Relaxed surfaces of Ag4Ba3Sr3Te14 (P-3)

Miller indices refer to the conventional cell with roughly a = 14.2 Å, c = 9.2 Å. A slab's termination, or an adsorbate's site, needn't be the most stable one. Unless it was free, the lattice is the bulk crystal's, which may come from another functional.

A (0001) slab (16 Ag, 12 Ba, 12 Sr and 56 Te atoms), relaxed in r2SCAN+rVV10:
96
Lattice="14.217 0 0 -7.1085 12.3123 0 0 0 34.3121" pbc="T T F"
Te 0 8.208 8.049
Te 9.382 0.382 8.362
Te 2.749 3.997 8.362
Te 9.195 7.934 8.362
Ba -0.003 5.665 10.092
Ba -2.201 9.483 10.092
Ba 2.204 9.477 10.092
Te 7.27 0.181 10.181
Te 3.63 5.926 10.181
Te 10.426 6.205 10.181
Te -1.363 2.425 10.305
Te 5.69 9.919 10.305
Te -4.327 12.281 10.305
Ag 11.377 0.024 10.373
Ag 1.441 2.448 10.373
Ag 8.508 9.841 10.373
Sr 4.795 2.631 10.572
Sr 9.541 2.837 10.572
Sr 6.99 6.844 10.572
Ag 0 0 10.876
Te 9.401 0.025 12.513
Te 7.109 4.104 12.487
Te 2.429 4.158 12.513
Te 9.495 8.129 12.513
Te -2.301 4.142 12.619
Te 4.672 8.249 12.619
Te -2.371 12.234 12.619
Te 0 8.208 12.655
Ag 0 0 13.793
Te 1.355 2.362 14.622
Te -5.74 9.958 14.622
Te 4.386 12.305 14.622
Ag -1.4 2.442 14.69
Ag 5.693 9.879 14.69
Ag -4.293 12.303 14.69
Sr 0.186 5.65 14.808
Sr -2.309 9.327 14.808
Sr 2.123 9.648 14.808
Ba 9.277 2.663 14.942
Ba 4.776 2.946 14.942
Te -3.339 5.91 14.882
Te 3.66 6.465 14.882
Ba 7.272 6.703 14.942
Te -0.321 12.249 14.882
Te -2.296 4.099 16.83
Te 4.707 8.275 16.83
Te -2.411 12.251 16.83
Te 0 8.208 17.03
Te 7.109 4.104 17.282
Te 9.519 0.061 17.482
Te 2.402 4.038 17.482
Te 9.404 8.213 17.482
Te 7.429 0.063 19.43
Ba -0.163 5.609 19.37
Te 3.448 5.847 19.43
Te 10.448 6.402 19.43
Ba 2.332 9.366 19.37
Ba -2.169 9.649 19.37
Sr 4.986 2.664 19.504
Sr 9.417 2.986 19.504
Sr 6.923 6.663 19.504
Ag 11.402 0.009 19.622
Ag 1.415 2.434 19.622
Ag 8.508 9.87 19.622
Te 2.723 0.008 19.69
Te 12.849 2.354 19.69
Te 5.754 9.95 19.69
Ag 0 0 20.519
Te 9.48 0.079 21.694
Te 2.437 4.063 21.694
Te 7.109 4.104 21.657
Te 9.409 8.17 21.694
Te -2.386 4.183 21.799
Te 0 8.208 21.825
Te 4.679 8.154 21.799
Te -2.293 12.287 21.799
Ag 0 0 23.436
Sr 0.119 5.468 23.74
Sr -2.432 9.475 23.74
Sr 2.313 9.681 23.74
Ag -1.399 2.471 23.939
Ag 5.668 9.865 23.939
Ag -4.269 12.289 23.939
Te 11.436 0.032 24.007
Te 1.418 2.393 24.007
Te 8.472 9.888 24.007
Te -3.317 6.107 24.131
Te 3.478 6.386 24.131
Te -0.161 12.131 24.131
Ba 4.904 2.835 24.22
Ba 9.31 2.829 24.22
Ba 7.112 6.648 24.22
Te -2.087 4.379 25.95
Te 4.36 8.316 25.95
Te -2.273 11.93 25.95
Te 7.109 4.104 26.263

A (0001) slab (16 Ag, 12 Ba, 12 Sr and 56 Te atoms), relaxed in r2SCAN+rVV10:
96
Lattice="14.217 0 0 -7.1085 12.3123 0 0 0 33.8702" pbc="T T F"
Te 7.109 4.104 8.09
Te 2.394 4.184 8.131
Te -4.682 8.147 8.131
Te 2.288 12.294 8.131
Sr 4.972 2.83 10.019
Sr 9.28 2.891 10.019
Te 3.436 6.018 9.958
Te -3.615 6.327 9.958
Sr 7.073 6.591 10.019
Te 0.178 12.279 9.958
Te 2.79 0.044 10.076
Te 12.784 2.395 10.076
Te 5.751 9.874 10.076
Ag 11.383 0.004 10.166
Ag 1.42 2.452 10.166
Ba -0.098 5.511 10.158
Ba 2.385 9.472 10.158
Ba -2.287 9.642 10.158
Ag 8.522 9.856 10.166
Ag 0 0 10.639
Te 2.377 4.175 12.298
Te -4.681 8.166 12.298
Te 2.304 12.283 12.298
Te 4.744 0.025 12.393
Te 7.109 4.104 12.391
Te 11.824 4.096 12.393
Te 0 8.208 12.397
Te 4.758 8.191 12.393
Ag 0 0 13.549
Te 1.341 2.358 14.403
Te -5.737 9.972 14.403
Te 4.396 12.294 14.403
Ag 2.82 0 14.462
Ag -1.41 2.442 14.462
Ag 5.698 9.87 14.462
Ba 9.258 2.656 14.679
Ba 4.78 2.967 14.679
Sr 0.184 5.619 14.652
Te -3.329 5.909 14.664
Te 3.656 6.475 14.664
Ba 7.288 6.689 14.679
Sr -2.334 9.343 14.652
Sr 2.15 9.662 14.652
Te -0.327 12.241 14.664
Te -2.307 4.087 16.612
Te 4.723 8.271 16.612
Te -2.416 12.267 16.612
Te 0 8.208 16.791
Te 7.109 4.104 17.08
Te 9.525 0.046 17.258
Te 2.386 4.041 17.258
Te 9.415 8.226 17.258
Te 7.436 0.071 19.207
Sr 4.959 2.65 19.218
Sr 9.443 2.969 19.218
Ba -0.179 5.623 19.191
Te 3.452 5.837 19.207
Te 10.438 6.404 19.207
Sr 6.924 6.693 19.218
Ba 2.329 9.346 19.191
Ba -2.149 9.656 19.191
Ag 11.397 0 19.408
Ag 1.41 2.442 19.408
Ag -5.698 9.87 19.408
Te 2.713 0.018 19.467
Te 12.845 2.34 19.467
Te 5.768 9.954 19.467
Ag 0 0 20.321
Te 2.351 4.121 21.477
Te 7.109 4.104 21.473
Te -4.715 8.216 21.477
Te 0 8.208 21.48
Te 2.364 12.288 21.477
Te 4.804 0.029 21.572
Te 11.79 4.146 21.572
Te 4.732 8.137 21.572
Ag 0 0 23.231
Ag -1.414 2.456 23.704
Ba 9.395 2.67 23.713
Ba 4.724 2.841 23.713
Ba 7.207 6.801 23.713
Ag 5.688 9.86 23.704
Ag -4.275 12.308 23.704
Te 1.357 2.438 23.794
Te -5.676 9.918 23.794
Te 4.318 12.269 23.794
Te 6.93 0.033 23.912
Sr 0.036 5.721 23.851
Te 10.723 5.985 23.912
Te 3.672 6.294 23.912
Sr -2.172 9.421 23.851
Sr 2.136 9.482 23.851
Te 4.82 0.019 25.739
Te 11.791 4.165 25.739
Te 4.714 8.129 25.739
Te 0 8.208 25.78
